Relaxed point defects in HfTi5C5 (C2/m)

Each is one defect in a periodic cell, named by the atoms that it adds and removes. Nearby atoms may have rearranged, and its site needn't be the most stable one. Unless it was free, the lattice is the bulk crystal's, which may come from another functional.

Al in place of one Hf atom (AlC30Hf5Ti30), relaxed in r2SCAN:
66
Lattice="-2.9369 6.596 -5.8984 -5.8739 0 -11.7967 -9.8128 0 -0.0032" pbc="T T T"
C -12.722 4.402 -15.671
Ti -14.707 4.396 -14.748
C -16.683 4.395 -13.827
Ti -6.953 2.18 -13.74
Ti -11.873 4.397 -13.75
C -8.767 2.19 -12.813
C -13.687 4.391 -12.816
Ti -13.732 2.174 -12.694
Ti -8.792 4.392 -12.702
C -5.874 2.135 -11.797
Hf -10.78 2.191 -11.798
C -10.78 4.395 -11.798
Hf -5.874 4.375 -11.797
Ti -12.803 0 -10.9
Ti -7.829 2.174 -10.902
Ti -12.768 4.392 -10.895
C -7.84 0 -10.8
C -12.793 2.19 -10.784
C -7.874 4.391 -10.78
Ti -9.669 0 -9.856
Ti -14.608 2.18 -9.856
C -4.898 0 -9.802
C -9.785 2.194 -9.772
Ti -9.687 4.397 -9.847
C -4.878 4.395 -9.77
Ti -6.838 0 -8.877
Ti -11.77 2.2 -8.85
Ti -6.854 4.396 -8.849
C -8.838 0 -7.929
Ti -4.031 0 -7.856
C -13.746 2.201 -7.928
Ti -8.936 2.199 -7.851
C -8.839 4.402 -7.926
Ti -4.016 4.416 -7.842
C -5.837 0 -6.918
C -10.75 2.205 -6.918
C -5.831 4.406 -6.915
Ti -10.775 0 -6.803
Ti -5.855 2.204 -6.803
Ti -10.795 4.422 -6.796
Hf -7.843 0 -5.9
C -2.937 0 -5.898
C -7.843 2.201 -5.9
Hf -2.937 2.221 -5.898
Hf -7.843 4.405 -5.9
C -2.937 4.461 -5.898
Ti -4.912 0 -4.997
Ti -9.831 2.204 -4.997
Ti -4.892 4.422 -5.004
C -9.85 0 -4.882
C -4.937 2.205 -4.882
C -9.856 4.406 -4.885
Ti -11.671 4.416 -3.958
Ti -11.656 0 -3.944
C -6.849 0 -3.871
Ti -6.75 2.199 -3.948
C -1.941 2.201 -3.872
Ti -3.917 2.2 -2.95
Ti -8.849 0 -2.923
C -10.789 0 -1.997
C -5.902 2.194 -2.027
Ti -6.018 0 -1.944
C -7.847 0 -1
Ti -2.884 0 -0.9
C -4.906 0 -0.002
Al 0 0 0

Al in place of one Ti atom (AlC30Hf6Ti29), relaxed in r2SCAN:
66
Lattice="-2.9369 6.596 -5.8984 -5.8739 0 -11.7967 -9.8128 0 -0.0032" pbc="T T T"
Ti -17.539 4.415 -15.746
C -12.715 4.402 -15.673
Ti -14.702 4.388 -14.748
C -16.689 4.402 -13.823
Ti -11.865 4.415 -13.751
Ti -6.968 2.202 -13.748
C -8.774 2.19 -12.811
C -13.684 4.398 -12.815
Ti -13.7 2.204 -12.706
Ti -8.798 4.407 -12.709
C -10.778 0 -11.79
Hf -10.78 2.2 -11.802
C -5.877 2.193 -11.781
C -10.777 4.403 -11.814
Hf -5.875 4.396 -11.793
Ti -12.767 0 -10.892
Ti -7.857 2.189 -10.886
Ti -12.767 4.392 -10.892
C -7.879 0 -10.783
C -12.783 2.198 -10.783
C -7.88 4.406 -10.784
Ti -9.692 0 -9.851
C -14.662 0 -9.784
Ti -14.602 2.181 -9.847
C -9.778 2.194 -9.775
Ti -9.686 4.394 -9.847
C -4.882 4.404 -9.769
Al -6.859 0 -8.848
Ti -11.765 2.208 -8.85
Ti -6.859 4.424 -8.848
C -8.868 0 -7.916
C -13.752 2.194 -7.925
Ti -8.928 2.181 -7.852
C -8.836 4.404 -7.927
Ti -4.025 0 -7.846
Ti -4.032 4.394 -7.849
C -5.839 0 -6.914
C -10.747 2.198 -6.917
C -5.837 4.406 -6.912
Ti -10.763 0 -6.808
Ti -5.861 2.189 -6.811
Ti -10.763 4.392 -6.808
C -12.752 0 -5.91
Hf -7.846 0 -5.899
C -7.84 2.193 -5.916
Hf -2.938 2.2 -5.894
Hf -7.843 4.396 -5.904
C -2.94 4.403 -5.883
Ti -4.927 0 -5.003
Ti -9.83 2.204 -4.994
Ti -4.92 4.407 -4.988
C -9.844 0 -4.879
C -4.943 2.19 -4.886
C -9.846 4.398 -4.884
Ti -11.655 0 -3.951
C -6.855 0 -3.878
Ti -6.749 2.202 -3.949
C -1.945 2.192 -3.871
Ti -8.828 0 -2.952
Ti -3.922 2.172 -2.95
C -10.802 0 -2.025
Ti -6.001 0 -1.952
C -5.899 2.192 -2.029
C -7.812 0 -1.024
Ti -2.916 0 -0.897
Hf -9.81 0 -0.004

Al in place of one C atom (AlC29Hf6Ti30), relaxed in r2SCAN:
66
Lattice="-2.9369 6.596 -5.8984 -5.8739 0 -11.7967 -9.8128 0 -0.0032" pbc="T T T"
C -12.725 4.403 -15.675
Ti -14.724 4.449 -14.76
C -16.679 4.405 -13.817
Ti -6.953 2.207 -13.737
Ti -11.893 4.386 -13.747
C -8.774 2.202 -12.82
C -13.685 4.399 -12.817
Ti -13.701 2.202 -12.704
Ti -8.786 4.414 -12.715
C -15.677 2.203 -11.8
Hf -10.758 2.217 -11.813
C -10.778 4.4 -11.805
Hf -5.873 4.392 -11.787
Ti -12.597 0.002 -11.017
Ti -7.84 2.192 -10.887
Ti -12.736 4.412 -10.904
C -7.881 0.002 -10.781
C -12.773 2.214 -10.796
C -7.88 4.392 -10.769
Ti -9.718 0.002 -9.872
Ti -14.591 2.416 -9.859
Ti -9.693 4.387 -9.855
C -9.788 2.197 -9.776
C -14.664 4.435 -9.782
Al -4.837 0.002 -9.678
Ti -11.787 2.151 -8.862
Ti -7.083 0.002 -8.752
Ti -6.872 4.426 -8.842
C -8.891 0.002 -7.905
C -13.742 2.195 -7.919
C -8.84 4.39 -7.933
Ti -8.956 2.214 -7.849
Ti -4.016 4.394 -7.839
Ti -3.893 0.002 -7.576
C -5.84 0.002 -6.889
C -10.748 2.201 -6.919
C -5.837 4.398 -6.922
Ti -10.761 0.002 -6.785
Ti -5.849 2.186 -6.817
Ti -10.764 4.398 -6.806
Hf -7.843 0.002 -5.883
C -7.841 2.2 -5.907
Hf -2.936 2.209 -5.889
C -12.74 4.398 -5.902
Hf -7.821 4.383 -5.915
C -2.926 0.002 -5.825
Ti -4.941 0.002 -4.95
Ti -9.799 2.188 -5.005
Ti -4.903 4.408 -4.989
C -9.836 0.002 -4.884
C -4.943 2.208 -4.871
C -9.836 4.387 -4.898
Ti -6.756 2.213 -3.957
Ti -11.654 4.185 -3.961
Ti -11.647 0.002 -3.943
C -6.848 0.002 -3.88
C -11.727 2.166 -3.883
Ti -8.806 0.002 -2.978
Ti -3.935 2.175 -2.944
C -10.804 0.002 -2.044
Ti -5.987 0.002 -1.99
C -5.903 2.21 -2.035
C -7.795 0.002 -1.058
Ti -2.919 0.002 -0.918
Hf -9.864 0.002 -0.141
C -4.88 0.002 -0.043
